Relaxed crystal structures

SeOF2 (Pca21), relaxed in r2SCAN+D4:
{"group": "Pca2_1", "cell": {"a": 5.527, "b": 7.451, "c": 6.102}, "sites": [["Se", "4a", 0.039, 0.1875, 0], ["O", "4a", 0.252, 0.0885, 0.136], ["F", "4a", 0.1246, 0.7187, 0.718], ["F", "4a", 0.1723, 0.3933, 0.9451]]}

SeOClF (Pca21), relaxed in r2SCAN+D4:
{"group": "Pca2_1", "cell": {"a": 6.296, "b": 8.11, "c": 6.371}, "sites": [["Se", "4a", 0.0573, 0.1633, 0], ["O", "4a", 0.2444, 0.0757, 0.1336], ["Cl", "4a", 0.1286, 0.7033, 0.74], ["F", "4a", 0.1777, 0.3467, 0.9187]]}

SeOClF (P21), relaxed in r2SCAN+D4:
{"group": "P2_1", "cell": {"a": 8.05, "b": 6.174, "c": 6.467, "beta": 99.63}, "sites": [["Se", "2a", 0.1723, -0.0004, 0.0888], ["O", "2a", 0.0863, 0.1306, 0.2596], ["Cl", "2a", 0.3024, 0.2567, 0.9368], ["F", "2a", 0.3632, 0.9124, 0.2353], ["Se", "2a", 0.8354, 0, 0.5347], ["O", "2a", 0.921, 0.1286, 0.7437], ["Cl", "2a", 0.7174, 0.2647, 0.3312], ["F", "2a", 0.6414, 0.921, 0.5953]]}

IO2F (Pca21), relaxed in r2SCAN+D4:
{"group": "Pca2_1", "cell": {"a": 5.396, "b": 7.634, "c": 6.292}, "sites": [["I", "4a", -0.0068, 0.181, 0], ["O", "4a", 0.2602, 0.0752, 0.1219], ["O", "4a", 0.1401, 0.7202, 0.7248], ["F", "4a", 0.17, 0.3822, 0.9235]]}

SbBrF2 (Cmc21), relaxed in r2SCAN+D4:
{"group": "Cmc2_1", "cell": {"a": 7.316, "b": 4.717, "c": 10.657}, "sites": [["Sb", "4a", 0, 0.1661, 0], ["Br", "4a", 0, 0.2571, 0.2334], ["F", "8b", 0.1741, 0.1531, 0.5148]]}

SbBrF2 (Pca21), relaxed in r2SCAN+D4:
{"group": "Pca2_1", "cell": {"a": 8.025, "b": 4.229, "c": 10.605}, "sites": [["Sb", "4a", 0.9473, 0.8052, 0], ["Br", "4a", 0.9037, 0.7638, 0.2352], ["F", "4a", 0.1904, 0.7673, 0.0047], ["F", "4a", 0.0143, 0.2631, 0.0239]]}

SbBrF2 (Pca21), relaxed in r2SCAN:
{"group": "Pca2_1", "cell": {"a": 8.126, "b": 4.289, "c": 10.788}, "sites": [["Sb", "4a", 0.9491, 0.819, 0], ["Br", "4a", 0.908, 0.7718, 0.231], ["F", "4a", 0.1888, 0.7755, 0.0038], ["F", "4a", 0.0129, 0.2683, 0.0201]]}

SbIF2 (Pca21), relaxed in r2SCAN+D4:
{"group": "Pca2_1", "cell": {"a": 8.001, "b": 4.371, "c": 11.36}, "sites": [["Sb", "4a", 0.955, 0.8365, 0], ["I", "4a", 0.9064, 0.7618, 0.2383], ["F", "4a", 0.1994, 0.7785, 0.0035], ["F", "4a", 0.0257, 0.2684, 0.0209]]}

AsBrF2 (Pca21), relaxed in r2SCAN+D4:
{"group": "Pca2_1", "cell": {"a": 7.841, "b": 4.537, "c": 10.38}, "sites": [["As", "4a", 0.9469, 0.84, 0], ["Br", "4a", 0.9023, 0.7563, 0.2196], ["F", "4a", 0.1627, 0.7386, -0.0062], ["F", "4a", 1.0053, 0.2113, 0.0159]]}

SbBrF2 (P21), relaxed in r2SCAN+D4:
{"group": "P2_1", "cell": {"a": 4.373, "b": 7.903, "c": 5.997, "beta": 114.91}, "sites": [["Sb", "2a", 0.8674, 0, -0.034], ["Br", "2a", 1.053, 0.8594, 0.3815], ["F", "2a", 0.9047, 0.2268, 0.117], ["F", "2a", 0.341, 0.0464, 0.0263]]}

SbBrF2 (P21/c), relaxed in r2SCAN+D4:
{"group": "P2_1/c", "cell": {"a": 10.995, "b": 4.259, "c": 8.308, "beta": 88.26}, "sites": [["Sb", "4e", 0.1463, 0.5292, 0.8384], ["Br", "4e", 0.3707, 0.5159, 0.8523], ["F", "4e", 0.1162, 0.5038, 0.072], ["F", "4e", 0.1425, 0.0009, 0.8976]]}

SbBrF2 (P21/c), relaxed in r2SCAN+D4:
{"group": "P2_1/c", "cell": {"a": 11.615, "b": 4.215, "c": 7.647, "beta": 68.54}, "sites": [["Sb", "4e", 0.1729, 0.5066, 0.8386], ["Br", "4e", 0.3591, 0.5025, 0.9403], ["F", "4e", 0.064, 0.4988, 0.1061], ["F", "4e", 0.1544, 0.998, 0.9065]]}
